Relaxed surfaces of Mo2NH2 (Fdd2)

Miller indices refer to the conventional cell with roughly a = 8.6 Å, b = 6.3 Å, c = 6.0 Å. A slab's termination, or an adsorbate's site, needn't be the most stable one. Unless it was free, the lattice is the bulk crystal's, which may come from another functional.

A (110) slab (20 H, 20 Mo and 10 N atoms), relaxed in r2SCAN with the first 16 atoms held:
50
Lattice="5.3823 0 0 0 6.0577 0 0 0 27.1978" pbc="T T F"
H 4.449 4.51 11.481
H 2.711 2.996 12.145
N 1.87 0.066 12.337
N 4.561 1.58 12.337
H 1.028 2.996 12.529
H 4.673 4.51 13.193
Mo 3.74 0.003 13.467
Mo 1.095 4.547 13.499
Mo 0.888 1.518 13.698
Mo 3.625 3.032 13.731
H 2.692 1.481 14.005
H 0.955 6.025 14.668
N 0.113 3.094 14.861
N 2.804 4.609 14.861
H 4.654 6.025 15.053
H 2.916 1.481 15.716
H 2.695 4.444 7.631
N 0.105 0.01 7.729
H 2.686 1.612 7.777
H 0.076 3.03 7.787
Mo 4.312 4.741 8.636
Mo 1.856 0.035 8.724
Mo 4.441 1.368 8.701
Mo 1.873 3.077 8.849
H 0.52 2.076 9.479
N 3.705 3.072 9.831
N 0.769 4.552 9.763
H 3.599 0.015 9.868
H 1.272 0.967 10.164
Mo 2.758 1.494 10.982
Mo 0.11 2.986 11.046
Mo 2.615 4.571 10.978
Mo 5.34 0.015 11.129
Mo 4.596 1.608 16.015
Mo 1.953 3.107 16.173
Mo 4.583 4.48 16.164
Mo 1.995 5.994 16.289
N 0.949 1.483 17.287
H 3.753 2.993 17.34
H 0.96 4.529 17.322
N 3.846 0.024 17.375
Mo 2.772 1.541 18.319
Mo 0.006 3.113 18.37
Mo 2.827 4.5 18.422
Mo 0.4 5.902 18.6
H 4.48 1.612 19.341
H 1.958 2.985 19.31
N 4.541 4.531 19.436
H 1.613 0.869 19.617
H 1.519 5.145 19.769

A (110) slab (20 H, 20 Mo and 10 N atoms), relaxed in r2SCAN with the first 17 atoms held:
50
Lattice="5.3823 0 0 0 6.0577 0 0 0 27.0056" pbc="T T F"
H 0.823 1.481 11.289
H 4.467 6.025 11.953
N 3.626 3.094 12.145
N 0.935 4.609 12.145
H 2.785 6.025 12.337
H 1.047 1.481 13.001
Mo 2.852 1.518 13.307
Mo 0.114 3.032 13.275
Mo 5.382 0.003 13.539
Mo 2.644 4.547 13.506
H 4.449 4.51 13.813
H 2.711 2.996 14.476
N 1.87 0.066 14.668
N 4.561 1.58 14.668
H 1.028 2.996 14.861
H 4.673 4.51 15.524
Mo 3.74 0.003 15.798
H 4.407 4.545 7.505
H 1.788 2.993 7.592
H 4.475 1.527 7.723
H 1.743 6.049 7.706
Mo 3.603 3.135 8.614
Mo 0.859 4.427 8.629
Mo 3.562 5.891 8.645
Mo 0.922 1.596 8.676
N 2.764 1.542 9.646
H 5.296 2.993 9.607
H 2.623 4.49 9.625
N 5.38 6.04 9.611
Mo 4.508 4.45 10.835
Mo 1.788 6.016 10.768
Mo 1.789 3.109 10.88
Mo 4.491 1.574 10.961
Mo 0.816 1.619 16.096
Mo 3.561 3.032 16.068
Mo 1.115 4.541 16.075
H 2.642 1.514 16.2
H 1.342 0.14 16.907
H 5.027 0.166 17.229
N 5.341 3.15 17.2
N 2.891 4.61 17.209
H 2.696 1.593 17.919
Mo 1.807 3.101 18.252
Mo 4.562 1.506 18.432
Mo 4.535 4.852 18.364
Mo 1.75 0.159 18.609
H 3.527 3.171 19.284
N 0.859 1.653 19.447
H 0.897 4.591 19.358
N 3.586 0.087 19.477

A (010) slab (16 H, 16 Mo and 8 N atoms), relaxed in r2SCAN with the first 14 atoms held:
40
Lattice="5.3563 0 0 -1.9308 4.9962 0 0 0 26.6179" pbc="T T F"
Mo 2.547 3.766 11.144
H -0.505 2.142 11.641
H 2.173 2.142 11.902
Mo -0.131 3.766 12.399
N 0.037 0.054 12.54
Mo 3.56 1.236 12.681
H 1.215 2.799 13.179
H 2.18 0.301 13.439
Mo 2.594 3.734 13.937
N -0.928 2.552 14.078
Mo 0.835 1.268 14.219
H 1.207 4.64 14.716
H -1.471 4.64 14.976
Mo 3.513 1.268 15.474
H -1.868 4.952 6.945
H 1.704 2.461 7.09
N 4.39 2.472 7.882
Mo 0.559 1.315 8.194
Mo 2.832 3.64 8.209
H 1.001 4.798 8.33
H 5.241 0.004 9.517
N 1.701 2.465 9.482
Mo 3.565 1.296 9.552
Mo -0.142 3.651 9.582
H 3.94 2.759 10.569
Mo 0.842 1.126 10.928
N 0.782 4.974 10.943
N 1.748 2.476 15.675
Mo -0.123 3.624 15.69
H 4.905 0.261 16.049
Mo 0.823 1.153 17.036
H 4.275 2.502 17.101
Mo 2.599 3.794 17.066
N 0.736 4.963 17.136
H 1.967 2.3 18.288
Mo 3.797 1.142 18.409
Mo -0.407 3.813 18.424
N 3.425 4.97 18.736
H 0.738 4.959 19.527
H -0.903 2.454 19.673
